Relaxed point defects in Ag3NSeO3 (R3c)

Each is one defect in a periodic cell, named by the atoms that it adds and removes. Nearby atoms may have rearranged, and its site needn't be the most stable one. Unless it was free, the lattice is the bulk crystal's, which may come from another functional.

Ag in place of one O atom (Ag25N8O23Se8, charge +1), loosely relaxed in r2SCAN:
64
Lattice="0 9.7645 3.8573 8.4563 -4.8822 3.8573 8.4563 4.8822 -3.8573" pbc="T T T"
N 8.422 4.717 -3.136
Se 8.406 4.856 -1.384
N 4.126 2.405 -1.179
N 12.809 2.487 -1.059
Ag 8.361 7.31 -1.048
N 8.467 9.587 -0.973
O 7.239 3.768 -0.781
O 9.887 4.249 -0.747
Ag 5.959 6.576 -0.095
Ag 11.238 5.795 -0.034
Ag 7.881 1.887 0.079
Se 4.204 2.427 0.547
Se 12.762 2.446 0.66
N 12.569 7.293 0.758
Se 8.486 9.738 0.785
N 8.486 -0.012 0.904
N 4.2 7.438 0.891
O 4.487 4 1.131
O 5.453 1.475 1.173
O 11.299 1.836 1.247
O 8.807 11.305 1.246
O 13.957 1.441 1.332
O 2.77 1.969 1.285
O 12.937 3.966 1.365
O 9.654 8.722 1.441
O 7.006 9.257 1.4
Ag 1.912 4.073 1.821
Ag 13.257 -0.589 1.873
Ag 9.838 3.335 1.887
Ag 6.483 4.404 1.855
Ag 8.981 6.704 1.904
Ag 5.543 10.763 1.92
Ag 4.929 -0.472 2.019
Ag 10.803 11.889 2.013
Ag 14.891 4.467 2.148
Se 12.61 7.296 2.491
Se 8.486 -0.019 2.628
N 8.428 4.77 2.642
Se 4.252 7.362 2.612
O 14.078 6.685 3.084
O 10.011 -0.441 3.229
O 11.39 6.347 3.155
O 5.728 6.803 3.186
O 12.448 8.836 3.155
O 7.39 -1.104 3.3
O 8.123 1.485 3.295
O 3.07 6.334 3.26
O 3.984 8.871 3.307
Ag 7.998 -3.128 3.756
Ag 11.292 1.203 3.842
Ag 6.06 1.917 3.834
Ag 15.503 8.152 3.853
Ag 1.925 9.257 3.857
Ag 3.743 4.414 3.978
Ag 11.991 4.435 3.986
Ag 7.116 8.286 3.98
Ag 10.462 9.332 3.973
Se 8.38 4.785 4.385
O 6.901 4.279 5.008
O 8.654 6.336 5
O 9.556 3.783 5.052
Ag 8.96 1.81 5.841
Ag 5.624 5.852 5.834
Ag 10.639 6.799 5.785

Ag in place of one O atom (Ag25N8O23Se8, charge -1), loosely relaxed in r2SCAN:
64
Lattice="0 9.7645 3.8573 8.4563 -4.8822 3.8573 8.4563 4.8822 -3.8573" pbc="T T T"
N 8.35 4.657 -3.203
Se 8.352 4.772 -1.427
N 4.047 2.33 -1.171
Ag 8.479 7.386 -1.239
N 12.933 2.432 -0.953
N 8.565 9.899 -0.977
O 7.165 3.63 -0.913
O 9.857 4.079 -0.874
Ag 11.183 5.638 -0.068
Ag 7.867 1.844 0.057
Ag 6.305 7.114 0.31
Se 4.094 2.381 0.558
N 12.51 7.17 0.73
Se 12.813 2.411 0.769
Se 8.591 9.878 0.78
N 8.531 0.012 0.922
N 4.233 7.438 1.01
O 4.344 3.979 1.109
O 5.361 1.486 1.227
O 11.294 1.845 1.299
O 2.661 1.917 1.285
O 12.975 3.942 1.441
O 9.724 8.814 1.424
O 7.084 9.359 1.373
O 8.885 11.385 1.449
O 13.933 1.401 1.525
Ag 8.882 6.68 1.553
Ag 6.397 4.485 1.694
Ag 9.79 3.358 1.808
Ag 1.953 4.27 1.832
Ag 13.245 -0.651 1.92
Ag 5.564 10.77 1.955
Ag 4.965 -0.504 2.086
Ag 15.003 4.51 2.131
Ag 10.958 11.804 2.077
N 8.356 4.789 2.536
Se 12.56 7.204 2.463
Se 8.509 -0.005 2.647
Se 4.252 7.368 2.728
O 14.015 6.59 3.088
O 12.461 8.765 3.096
O 10.034 -0.425 3.247
O 11.319 6.308 3.151
O 7.404 -1.109 3.295
O 8.13 1.489 3.334
O 5.732 6.825 3.327
O 3.093 6.322 3.391
O 3.989 8.876 3.442
Ag 7.954 -3.15 3.768
Ag 11.369 1.275 3.792
Ag 6.044 1.905 3.824
Ag 15.438 8.074 3.822
Ag 1.886 9.282 3.822
Ag 3.765 4.349 4.011
Ag 7.131 8.369 3.961
Ag 10.51 9.378 3.957
Ag 12.001 4.421 4.058
Se 8.359 4.826 4.27
O 9.629 3.928 4.943
O 6.93 4.232 4.95
O 8.562 6.388 4.895
Ag 10.548 6.815 5.744
Ag 9.109 2.067 5.937
Ag 5.66 5.735 5.92

Ag in place of one N atom (Ag25N7O24Se8, charge +2), loosely relaxed in r2SCAN:
64
Lattice="0 9.7645 3.8573 8.4563 -4.8822 3.8573 8.4563 4.8822 -3.8573" pbc="T T T"
Se 8.41 4.842 -1.659
N 4.105 2.375 -1.107
N 12.823 2.418 -1.112
O 9.932 4.366 -1.053
O 8.154 6.413 -1.031
N 8.397 9.859 -1.044
O 7.254 3.873 -0.884
Ag 11.222 5.801 0.019
Ag 6.269 6.843 0.014
Ag 7.847 2.007 0.083
Se 12.714 2.399 0.612
Se 4.189 2.469 0.62
Se 8.463 9.766 0.681
Ag 6.945 12.614 0.655
Ag 2.687 -0.455 0.837
N 8.48 0.103 0.831
N 4.318 7.281 0.783
N 12.525 7.321 0.802
Ag 16.044 2.561 0.879
O 5.418 1.494 1.244
O 11.229 1.849 1.192
O 12.922 3.945 1.248
O 4.477 4.025 1.191
O 13.874 1.38 1.32
O 2.734 1.989 1.344
O 9.659 8.74 1.26
O 7.001 9.236 1.323
O 8.804 11.285 1.378
Ag 6.506 4.462 1.832
Ag 13.096 -0.595 1.917
Ag 9.863 3.382 1.89
Ag 9.05 6.767 1.894
Ag 10.925 11.532 1.941
Ag 1.502 3.726 1.968
Ag 5.485 10.611 2.085
Ag 5.126 -0.49 2.154
Ag 14.775 4.647 2.189
Se 4.285 7.316 2.511
Se 12.588 7.316 2.53
Se 8.47 0.043 2.557
N 8.474 4.842 2.623
O 7.289 -1.073 3.036
O 14.103 6.766 3.043
O 3.989 8.9 3.027
O 9.914 -0.509 3.227
O 11.446 6.3 3.243
O 3.053 6.376 3.181
O 5.729 6.815 3.219
O 12.407 8.84 3.221
O 8.104 1.507 3.295
Ag 11.33 1.004 3.887
Ag 6.039 1.976 3.871
Ag 12.09 4.301 3.876
Ag 3.618 4.404 3.923
Ag 7.156 8.343 3.893
Ag 10.413 9.326 3.941
Se 8.403 4.817 4.344
O 6.949 4.239 4.972
O 9.608 3.887 5.097
O 8.601 6.326 5.13
Ag 5.636 5.773 5.798
Ag 10.617 6.825 5.828
Ag 8.998 1.992 5.915
Ag 8.641 5.061 7.249

Ag in place of one N atom (Ag25N7O24Se8, charge +1, atomic moments summing to 0.8 μB), loosely relaxed in r2SCAN:
64
Lattice="0 9.7645 3.8573 8.4563 -4.8822 3.8573 8.4563 4.8822 -3.8573" pbc="T T T"
Se 8.177 4.561 -1.404
N 4.207 2.426 -1.114
N 12.783 2.401 -1.083
N 8.438 9.842 -1.1
O 8.015 6.24 -1.021
O 9.831 4.319 -0.946
O 7.28 3.852 -0.16
Ag 11.111 5.854 0.03
Ag 7.826 1.807 0.145
Ag 6.232 6.83 0.082
Se 4.139 2.425 0.612
Se 12.637 2.447 0.636
Se 8.452 9.82 0.631
N 8.545 -0.06 0.848
N 4.292 7.311 0.844
N 12.595 7.268 0.786
Ag 2.527 -0.61 0.925
Ag 15.952 2.425 0.909
O 2.653 1.86 1.213
O 11.142 1.923 1.196
O 5.356 1.478 1.287
O 4.279 3.962 1.278
O 12.891 3.991 1.254
O 9.629 8.779 1.256
O 6.987 9.274 1.255
O 8.77 11.342 1.293
O 13.765 1.424 1.39
Ag 9.747 3.475 1.773
Ag 8.946 6.803 1.848
Ag 13.13 -0.538 1.975
Ag 1.423 3.525 2.012
Ag 6.272 4.517 2.027
Ag 5.583 10.735 1.996
Ag 10.892 11.45 1.961
Ag 5.073 -0.529 2.114
Ag 14.802 4.649 2.15
Se 12.656 7.304 2.516
Se 8.495 -0.043 2.578
N 8.35 4.878 2.587
Se 4.257 7.343 2.572
O 7.279 -1.097 3.094
O 3.976 8.896 3.141
O 8.152 1.471 3.233
O 3.045 6.35 3.208
O 11.462 6.326 3.194
O 14.124 6.782 3.163
O 12.45 8.855 3.151
O 9.936 -0.553 3.278
O 5.694 6.798 3.27
Ag 9.032 -4.221 3.387
Ag 15.788 8.306 3.583
Ag 6.105 1.97 3.835
Ag 11.347 0.997 3.91
Ag 12.108 4.337 3.904
Ag 3.661 4.359 3.899
Ag 7.149 8.272 3.91
Ag 10.474 9.307 3.917
Se 8.474 4.835 4.302
O 9.718 3.865 4.896
O 7.051 4.27 5.04
O 8.739 6.379 4.961
Ag 10.813 6.902 5.596
Ag 9.168 1.934 5.78
Ag 5.75 5.808 5.93

Se in place of one O atom (Ag24N8O23Se9, charge +2), loosely relaxed in r2SCAN:
64
Lattice="0 9.7645 3.8573 8.4563 -4.8822 3.8573 8.4563 4.8822 -3.8573" pbc="T T T"
N 8.354 4.59 -3.231
Se 8.463 4.509 -1.482
N 4.045 2.426 -1.165
N 12.9 2.48 -1.1
O 9.969 3.994 -0.905
N 8.433 9.973 -0.943
O 7.24 3.573 -0.816
Se 8.473 6.793 -0.768
Ag 11.3 5.648 -0.127
Ag 6.173 7.062 0.05
Ag 7.801 1.768 0.223
Se 12.793 2.428 0.632
Se 4.15 2.489 0.571
N 12.487 7.303 0.685
Se 8.496 9.919 0.799
N 4.255 7.459 0.856
N 8.508 -0.072 1.043
O 4.518 4.055 1.092
O 5.379 1.493 1.174
O 11.297 1.86 1.188
O 13.941 1.39 1.298
O 2.723 2.072 1.34
O 13 3.954 1.31
O 9.65 8.853 1.407
O 7.023 9.411 1.434
O 8.885 11.414 1.436
Ag 6.502 4.368 1.842
Ag 13.186 -0.58 1.88
Ag 9.834 3.323 1.868
Ag 9.068 6.802 1.925
Ag 5.515 10.849 1.941
Ag 4.926 -0.469 1.988
Ag 1.535 3.91 1.952
Ag 10.988 11.664 1.966
Ag 14.973 4.517 2.095
Se 12.516 7.29 2.419
N 8.448 4.809 2.578
Se 4.286 7.416 2.588
Se 8.475 -0.044 2.772
O 11.29 6.318 3.051
O 13.947 6.647 3.06
O 12.357 8.823 3.086
O 3.095 6.391 3.21
O 5.755 6.871 3.196
O 3.989 8.938 3.245
O 9.993 -0.449 3.385
O 8.087 1.476 3.378
O 7.382 -1.121 3.477
Ag 1.894 9.322 3.715
Ag 6.006 1.962 3.804
Ag 15.425 8.048 3.754
Ag 7.916 -3.172 3.894
Ag 11.383 1.126 3.903
Ag 3.693 4.423 3.876
Ag 12.024 4.437 3.905
Ag 7.116 8.328 4.039
Ag 10.452 9.296 4.069
Se 8.429 4.814 4.327
O 8.656 6.38 4.913
O 9.681 3.882 4.966
O 6.986 4.256 4.989
Ag 5.661 5.8 5.799
Ag 10.569 6.854 5.809
Ag 9.109 2.032 5.928

Se in place of one O atom (Ag24N8O23Se9, charge +1, atomic moments summing to 0.9 μB), loosely relaxed in r2SCAN:
64
Lattice="0 9.7645 3.8573 8.4563 -4.8822 3.8573 8.4563 4.8822 -3.8573" pbc="T T T"
N 8.371 4.555 -3.243
Se 8.428 4.561 -1.487
N 4.045 2.415 -1.178
N 12.925 2.496 -1.08
Se 8.414 6.896 -0.964
O 9.913 4.042 -0.857
N 8.477 9.955 -0.898
O 7.206 3.638 -0.799
Ag 11.264 5.666 -0.111
Ag 6.197 7.076 0.09
Ag 7.814 1.798 0.199
Se 12.808 2.429 0.645
Se 4.153 2.491 0.551
N 12.483 7.289 0.681
Se 8.529 9.897 0.841
N 4.262 7.454 0.878
N 8.503 -0.046 1.034
O 4.504 4.066 1.063
O 5.386 1.516 1.176
O 11.313 1.853 1.196
O 13.948 1.37 1.291
O 2.726 2.078 1.321
O 13.014 3.935 1.36
O 7.036 9.4 1.445
O 9.656 8.824 1.468
O 8.887 11.39 1.501
Ag 8.982 6.677 1.717
Ag 13.18 -0.599 1.85
Ag 6.484 4.423 1.827
Ag 9.853 3.302 1.896
Ag 1.621 3.978 1.95
Ag 5.525 10.848 1.92
Ag 4.925 -0.444 2.003
Ag 11.002 11.737 1.966
Ag 15.002 4.533 2.106
Se 12.511 7.278 2.415
N 8.439 4.75 2.61
Se 4.293 7.411 2.603
Se 8.48 -0.041 2.755
O 13.954 6.632 3.028
O 11.284 6.327 3.06
O 12.384 8.813 3.085
O 3.1 6.394 3.235
O 5.76 6.857 3.206
O 4.015 8.93 3.272
O 7.391 -1.138 3.431
O 10.001 -0.447 3.368
O 8.09 1.46 3.41
Ag 15.407 8.045 3.749
Ag 7.902 -3.204 3.837
Ag 6.006 1.94 3.809
Ag 1.919 9.273 3.753
Ag 11.379 1.146 3.889
Ag 3.703 4.425 3.902
Ag 12.002 4.43 3.916
Ag 7.128 8.325 4.038
Ag 10.445 9.322 4.025
Se 8.403 4.805 4.337
O 9.653 3.888 5.005
O 6.955 4.243 4.991
O 8.611 6.365 4.955
Ag 5.663 5.803 5.817
Ag 10.569 6.831 5.783
Ag 9.118 2.023 5.954

Se in place of one N atom (Ag24N7O24Se9, charge +1), loosely relaxed in r2SCAN:
64
Lattice="0 9.7645 3.8573 8.4563 -4.8822 3.8573 8.4563 4.8822 -3.8573" pbc="T T T"
Se 8.44 4.906 -3.425
N 4.238 2.449 -1.126
N 12.665 2.433 -1.119
N 8.459 9.744 -1.126
Se 8.466 4.882 -1.027
O 7.231 3.906 -0.477
O 9.923 4.303 -0.457
O 8.234 6.434 -0.464
Ag 7.816 1.834 -0.039
Ag 11.427 5.855 -0.045
Ag 6.149 6.965 -0.027
Se 12.635 2.434 0.613
Se 4.243 2.471 0.608
Se 8.482 9.726 0.606
N 8.502 -0.047 0.749
N 12.709 7.393 0.746
N 4.173 7.318 0.751
O 13.853 1.431 1.241
O 2.763 1.922 1.227
O 8.744 11.284 1.226
O 5.416 1.453 1.252
O 11.199 1.865 1.266
O 4.472 4 1.258
O 12.927 3.961 1.254
O 9.696 8.767 1.254
O 7.016 9.215 1.251
Ag 13.243 -0.539 1.923
Ag 1.379 3.453 1.911
Ag 10.758 11.724 1.915
Ag 4.799 -0.532 1.952
Ag 9.811 3.39 2.031
Ag 14.945 4.434 1.97
Ag 6.479 4.456 2.035
Ag 9.087 6.805 2.036
Ag 5.603 10.735 1.963
Se 8.426 0.086 2.467
Se 4.321 7.317 2.469
Se 12.637 7.262 2.464
N 8.455 4.885 2.812
O 8.262 1.672 3.027
O 11.352 6.32 3.029
O 5.777 6.669 3.031
O 7.062 -0.688 3.098
O 14 6.481 3.092
O 4.32 8.884 3.108
O 9.783 -0.559 3.236
O 3.081 6.466 3.234
O 12.513 8.758 3.234
Ag 11.256 0.929 3.908
Ag 6.253 2.121 3.855
Ag 11.947 4.358 3.865
Ag 3.633 4.451 3.911
Ag 7.175 8.165 3.872
Ag 10.489 9.284 3.905
Ag 2.4 9.453 3.943
Ag 7.489 -2.595 4.034
Ag 15.431 7.813 4.032
Se 8.459 4.88 4.53
O 9.647 3.869 5.184
O 6.995 4.355 5.188
O 8.739 6.409 5.191
Ag 9.051 1.873 5.782
Ag 5.57 5.868 5.798
Ag 10.762 6.903 5.781

Se in place of one Ag atom (Ag23N8O24Se9, charge +1), loosely relaxed in r2SCAN:
64
Lattice="0 9.7645 3.8573 8.4563 -4.8822 3.8573 8.4563 4.8822 -3.8573" pbc="T T T"
N 8.306 4.955 -3.7
N 8.493 9.739 -1.225
N 4.306 2.415 -1.087
N 12.557 2.39 -1.033
Se 8.641 4.791 -1.007
O 8.157 6.394 -0.642
O 7.306 3.899 -0.395
Ag 7.855 1.864 0.012
O 9.898 4.476 0.113
Ag 11.448 5.944 0.131
Ag 6.17 6.827 0.104
Se 8.485 9.76 0.506
Se 4.165 2.349 0.636
N 8.502 -0.03 0.747
Se 12.644 2.381 0.706
N 4.198 7.285 0.856
N 12.838 7.393 0.866
O 2.655 1.716 1.108
O 8.719 11.342 1.091
O 9.699 8.814 1.183
O 7.036 9.212 1.168
O 5.338 1.381 1.345
O 13.92 1.394 1.256
O 12.951 3.913 1.319
O 11.267 1.797 1.445
O 4.293 3.862 1.365
Ag 1.227 3.24 1.834
Ag 15.002 4.388 1.875
Ag 9.012 6.837 1.949
Ag 4.702 -0.576 2.046
Ag 6.375 4.472 1.991
Ag 5.65 10.683 2.005
Ag 10.654 11.699 2.002
Ag 13.401 -0.543 2.086
Ag 9.72 3.311 2.137
Se 8.414 0.023 2.483
Se 4.193 7.312 2.584
Se 12.729 7.289 2.587
N 8.358 4.951 2.808
O 7.088 -0.772 3.092
O 8.279 1.616 3.069
O 11.466 6.31 3.132
O 9.812 -0.6 3.196
O 3.949 8.851 3.23
O 2.998 6.329 3.25
O 14.118 6.624 3.278
O 5.654 6.78 3.252
O 12.515 8.806 3.296
Se 7.684 -3.295 3.739
Ag 15.606 8.127 3.736
Ag 1.893 9.45 3.66
Ag 7.091 8.326 3.808
Ag 11.302 0.879 3.935
Ag 6.307 2.059 3.905
Ag 12.07 4.322 3.894
Ag 10.467 9.308 3.878
Ag 3.693 4.381 3.951
Se 8.406 4.968 4.513
O 9.613 3.948 5.145
O 6.969 4.436 5.25
O 8.732 6.499 5.184
Ag 9.058 1.882 5.672
Ag 10.848 6.97 5.675
Ag 5.511 5.936 5.807
